Relaxed crystal structures

YPdZn (P-62m), relaxed in r2SCAN:
{"group": "P-62m", "cell": {"a": 7.278, "c": 3.825}, "sites": [["Y", "3f", 0.4045, 0, 0], ["Pd", "1a", 0, 0, 0], ["Pd", "2d", "1/3", "2/3", 0.5], ["Zn", "3g", 0.75, 0, 0.5]]}

GdPtHg (P-62m), relaxed in r2SCAN:
{"group": "P-62m", "cell": {"a": 7.674, "c": 3.87}, "sites": [["Gd", "3f", 0.3986, 0, 0], ["Pt", "1a", 0, 0, 0], ["Pt", "2d", "1/3", "2/3", 0.5], ["Hg", "3g", 0.7348, 0, 0.5]]}

YPtHg (P-62m), relaxed in r2SCAN:
{"group": "P-62m", "cell": {"a": 7.666, "c": 3.803}, "sites": [["Y", "3f", 0.3973, 0, 0], ["Pt", "1a", 0, 0, 0], ["Pt", "2d", "1/3", "2/3", 0.5], ["Hg", "3g", 0.7322, 0, 0.5]]}

LuPtHg (P63/mmc), relaxed in r2SCAN:
{"group": "P6_3/mmc", "cell": {"a": 4.663, "c": 6.559}, "sites": [["Lu", "2a", 0, 0, 0], ["Pt", "2c", "1/3", "2/3", 0.25], ["Hg", "2d", "1/3", "2/3", 0.75]]}

YPtHg (Pnma), relaxed in r2SCAN:
{"group": "Pnma", "cell": {"a": 7.21, "b": 4.068, "c": 8.828}, "sites": [["Y", "4c", 0.0574, 0.25, 0.6868], ["Pt", "4c", 0.2234, 0.25, 0.3696], ["Hg", "4c", 0.1396, 0.25, 0.0618]]}

ScPtHg (F-43m), relaxed in r2SCAN:
{"group": "F-43m", "cell": {"a": 6.405}, "sites": [["Sc", "4a", 0, 0, 0], ["Pt", "4c", 0.25, 0.25, 0.25], ["Hg", "4b", 0.5, 0.5, 0.5]]}

GdPtCd (P-62m), relaxed in r2SCAN:
{"group": "P-62m", "cell": {"a": 7.568, "c": 3.977}, "sites": [["Gd", "3f", 0.405, 0, 0], ["Pt", "1a", 0, 0, 0], ["Pt", "2d", "1/3", "2/3", 0.5], ["Cd", "3g", 0.7448, 0, 0.5]]}
